Relaxed surfaces of CrTc2O2F7 (C2/c)

Miller indices refer to the conventional cell with roughly a = 8.8 Å, b = 5.0 Å, c = 13.3 Å, beta = 90.5°. A slab's termination, or an adsorbate's site, needn't be the most stable one. Unless it was free, the lattice is the bulk crystal's, which may come from another functional.

A (101) slab (6 Cr, 42 F, 12 O and 12 Tc atoms), relaxed in r2SCAN+U:
72
Lattice="5.0742 0 0 0 16.026 0 0 0 25.7139" pbc="T T F"
F 3.155 14.584 7.186
F 3.228 3.604 7.372
F 4.459 6.558 7.353
O 1.577 12.697 8.531
F 1.507 1.954 8.641
F 0.933 15.416 8.589
O 1.072 4.754 8.721
F 1.628 7.406 8.714
F 1.119 9.986 8.651
Tc 2.607 14.214 8.926
Tc 2.546 3.708 9.102
Tc 5.043 6.142 9.071
Tc 0.137 11.773 9.136
Cr 0.053 0.931 9.227
Cr 2.542 8.918 9.304
O 4.087 13.193 9.332
O 3.574 5.196 9.549
F 3.562 10.5 9.465
F 3.54 15.967 9.509
F 4.153 2.488 9.621
F 4.118 7.931 9.627
F 0.705 0.73 10.949
F 1.901 14.066 10.883
F 0.691 6.087 11.03
F 1.892 8.781 11.041
F 1.907 3.431 11.056
F 0.664 11.284 11.066
F 3.547 12.28 12.305
F 3.49 1.653 12.359
F 4.092 4.274 12.416
O 4.096 14.995 12.416
O 3.524 6.994 12.539
F 4.114 9.66 12.451
Tc 0.019 0.457 12.847
Tc 2.562 14.039 12.757
Cr 2.537 3.241 12.857
Tc 5.055 6.026 12.867
Cr 0 11.255 12.857
Tc 2.512 8.47 12.956
O 1.551 15.515 13.175
F 0.982 2.209 13.298
O 0.979 7.514 13.298
F 0.96 12.849 13.263
F 1.584 4.83 13.355
F 1.527 10.229 13.408
F 4.41 11.225 14.648
F 4.383 0.396 14.684
F 3.167 3.052 14.658
F 3.182 13.728 14.673
F 4.369 5.753 14.764
F 3.173 8.443 14.831
F 0.921 3.995 16.093
F 0.956 14.578 16.087
O 1.501 1.287 16.165
F 1.534 6.542 16.205
F 1.512 12.009 16.249
O 0.987 9.316 16.382
Cr 2.532 13.591 16.41
Cr 5.021 5.552 16.487
Tc 0.031 0.341 16.643
Tc 2.528 2.775 16.612
Tc 4.937 10.736 16.578
Tc 2.467 8.295 16.788
O 4.002 1.729 16.993
F 3.447 15.103 17
F 3.567 4.528 17.073
F 4.141 7.093 17.125
F 3.956 12.523 17.063
O 3.498 9.812 17.183
F 1.847 2.879 18.342
F 0.615 15.951 18.361
F 1.92 7.925 18.528

A (203) slab (8 Cr, 56 F, 16 O and 16 Tc atoms, net moment 1.2 μB), relaxed in r2SCAN+U with the first 49 atoms held:
96
Lattice="5.0742 0 0 -2.5371 18.7845 0 0 0 29.8939" pbc="T T F"
Cr 0 9.555 11.77
F 0.943 11.206 11.916
F -1.897 17.625 11.985
O 3.519 5.286 12.256
Tc 2.505 6.821 12.299
F 1.551 8.643 12.41
F -0.659 15.02 12.565
F 4.088 2.613 12.719
Tc -0.032 4.435 12.83
O 0.982 5.97 12.873
F 3.177 12.416 13.144
F 3.48 0.051 13.213
Cr 2.537 1.701 13.359
F 1.594 3.351 13.504
F -0.64 9.771 13.573
O 1.555 16.217 13.844
Tc 2.569 17.752 13.887
F 0.986 0.789 13.998
F 3.196 7.166 14.153
F 0.986 13.544 14.308
Tc 0.032 15.365 14.418
O -0.982 16.9 14.461
F 4.434 4.562 14.732
F 1.594 10.981 14.802
Cr 2.537 12.632 14.947
F -1.594 14.282 15.092
F 3.177 1.917 15.161
O 0.982 8.363 15.433
Tc -0.032 9.898 15.476
F -0.986 11.719 15.586
F 1.878 18.097 15.741
F 1.551 5.69 15.896
Tc 2.505 7.511 16.006
O 3.519 9.046 16.05
F 0.64 15.493 16.321
F 0.943 3.127 16.39
Cr 0 4.778 16.535
F 4.131 6.428 16.681
F 1.897 12.847 16.75
O 1.555 0.509 17.021
Tc 2.569 2.044 17.064
F 3.523 3.865 17.175
F 0.659 10.243 17.329
F -1.551 16.62 17.484
O 4.092 1.192 17.638
Tc 2.569 18.442 17.595
F 1.897 7.639 17.909
F -0.943 14.058 17.978
Cr 0 15.708 18.124
F 4.37 3.569 7.211
F 1.648 4.697 8.52
O 0.955 2.105 8.909
Tc -0.042 3.634 8.935
F 0.659 14.64 8.883
F 4.143 5.465 9.336
F -0.979 18.241 9.381
Tc 2.482 1.274 9.533
F 1.881 11.818 9.498
O 3.399 3.03 9.83
F -1.587 15.736 9.989
F 4.161 0.225 10.055
Cr 2.609 4.767 10.183
Cr 2.584 17.352 10.203
F 1.934 6.578 10.416
O -1.026 13.199 10.613
Tc 0.073 14.624 10.653
F 0.977 16.501 10.748
F 0.82 4.079 10.94
F 3.571 10.439 11.032
Tc 2.561 12.253 11.179
O 1.543 13.815 11.314
F 1.847 1.492 11.636
F -0.954 7.865 11.567
F 0.625 5.114 18.329
F 0.915 17.331 18.28
O -1.518 11.439 18.587
Tc 2.523 12.99 18.719
F 1.92 2.475 18.892
F 1.466 14.795 18.852
F -0.979 8.743 19.112
Tc -0.056 10.61 19.25
O 1.057 12.022 19.302
F -1.931 18.41 19.361
Cr 2.531 7.833 19.65
F 3.561 6.251 19.769
F 1.585 9.421 19.899
Tc 0.125 5.006 20.241
O 4.068 3.598 20.341
F 1.11 6.858 20.438
F 3.203 13.436 20.393
F 3.39 0.936 20.542
Tc 2.616 2.572 20.881
O 1.552 4.156 20.906
F -0.643 10.571 21.016
F 1.057 1.696 21.363
F 3.17 2.671 22.639

A (100) slab (6 Cr, 42 F, 12 O and 12 Tc atoms), relaxed in r2SCAN+U with the first 24 atoms held:
72
Lattice="5.0742 0 0 0 13.4951 0 0 0 27.5136" pbc="T T F"
F 4.415 3.309 11.642
Cr 2.537 6.683 11.642
F 0.659 10.056 11.642
Cr 2.537 13.43 11.642
F 0.986 1.032 11.833
F 4.088 7.78 11.833
F 3.48 1.001 12.91
F 1.594 7.749 12.91
F 3.177 5.562 13.07
F 1.897 12.31 13.07
Tc 0.032 2.244 13.198
Tc 5.043 8.992 13.198
O 1.555 3.252 13.393
O 3.519 10 13.393
O 4.092 3.3 14.312
O 0.982 10.048 14.312
Tc 2.569 4.309 14.507
Tc 2.505 11.056 14.507
F 0.64 0.991 14.635
F 4.434 7.738 14.635
F 0.943 5.552 14.795
F 4.131 12.299 14.795
F 3.523 5.52 15.872
F 1.551 12.268 15.872
F 3.348 1.76 6.863
F 1.727 8.508 6.864
F 1.79 3.759 7.3
F 3.284 10.507 7.3
Cr 4.252 0.498 7.918
Cr 0.823 7.245 7.918
F 0.953 1.189 8.074
F 4.122 7.937 8.075
Tc 2.435 2.552 8.568
Tc 2.639 9.3 8.569
F 0.465 5.561 8.651
F 4.608 12.31 8.652
O 4.031 3.378 8.957
O 1.043 10.126 8.957
F 3.069 0.978 10.007
O 1.5 3.326 9.96
F 2.005 7.725 10.006
O 3.574 10.074 9.96
Tc 5.058 4.359 10.12
Tc 0.016 11.107 10.12
F 3.439 5.607 10.378
F 1.635 12.355 10.378
F 0.968 5.616 11.446
F 4.106 12.363 11.447
F 1.86 3.249 16.054
Cr 0.011 6.597 16.067
F 3.214 9.996 16.054
Cr 5.063 13.344 16.067
F 3.526 1.002 16.242
F 1.548 7.75 16.242
F 0.935 0.946 17.343
F 4.139 7.693 17.343
F 0.661 5.432 17.419
F 4.413 12.18 17.419
Tc 2.563 2.128 17.619
Tc 2.511 8.876 17.619
O 4.049 3.335 17.72
O 1.025 10.082 17.72
O 1.632 3.29 18.824
O 3.442 10.037 18.824
F 3.187 0.956 18.902
Tc 0.049 4.105 18.906
F 1.887 7.703 18.902
Tc 5.025 10.853 18.906
F 4.777 5.653 19.813
F 0.298 12.4 19.813
F 4.462 3.1 20.312
F 0.612 9.848 20.312

A (11-2) slab (6 Cr, 42 F, 12 O and 12 Tc atoms, net moment 4 μB), relaxed in r2SCAN+U with the first 30 atoms held:
72
Lattice="5.0983 0 0 0.2199 16.1651 0 0 0 25.5356" pbc="T T F"
O 0.608 5.216 10.931
F 2.039 7.953 10.896
O 2.185 13.372 10.931
F 0.837 16.053 10.894
F 1.956 2.535 10.968
F 0.754 10.635 10.966
F 3.497 0.812 12.323
F 4.145 3.432 12.299
F 4.297 8.887 12.31
F 3.677 11.518 12.333
F 4.341 14.232 12.29
O 3.647 6.228 12.352
Tc 5.104 5.149 12.666
Tc 2.634 13.262 12.712
Cr 2.573 2.424 12.768
Tc 2.732 7.75 12.824
Cr 5.232 10.506 12.768
Tc 0.262 15.863 12.87
F 1.001 1.415 13.236
F 1.649 4.035 13.213
F 1.025 6.78 13.245
F 1.69 9.494 13.203
F 1.069 12.125 13.226
O 1.719 14.784 13.183
F 3.19 2.312 14.568
F 4.529 4.959 14.642
O 3.181 7.64 14.605
F 4.612 10.377 14.57
F 3.327 13.059 14.64
O 4.758 15.796 14.605
O 4.724 10.809 7.33
F 4.518 5.765 7.378
F 3.457 13.858 7.412
F 1.464 1.038 8.442
O 1.05 3.899 8.52
F 1.763 11.917 8.506
F 1.759 6.565 8.628
F 1.133 14.591 8.635
F 1.183 9.171 8.69
Tc 2.463 2.788 8.877
Tc 5.154 10.923 8.955
Tc 0.155 5.409 9.095
F 4.126 1.588 9.168
Cr 2.665 8.124 9.194
Tc 2.802 13.49 9.156
Cr 0.244 16.155 9.152
F 3.569 4.371 9.455
F 3.605 9.736 9.521
O 4.26 12.375 9.526
F 4.243 7.179 9.573
F 3.753 15.219 9.621
F 1.613 5.793 15.914
O 1.107 8.637 16.01
F 1.761 11.276 16.014
F 1.123 13.833 15.963
F 1.577 0.476 16.081
Cr 2.701 12.888 16.342
F 1.02 3.259 16.368
Cr 5.122 4.857 16.383
Tc 2.564 7.522 16.38
Tc 5.211 15.603 16.441
Tc 0.212 10.089 16.58
Tc 2.684 2.059 16.659
F 4.183 11.841 16.845
F 4.233 6.421 16.9
F 3.607 14.447 16.908
O 4.097 0.949 17.016
F 3.603 9.095 17.03
F 3.682 3.809 17.094
F 1.909 7.154 18.124
O 0.642 10.203 18.205
F 0.848 15.247 18.157
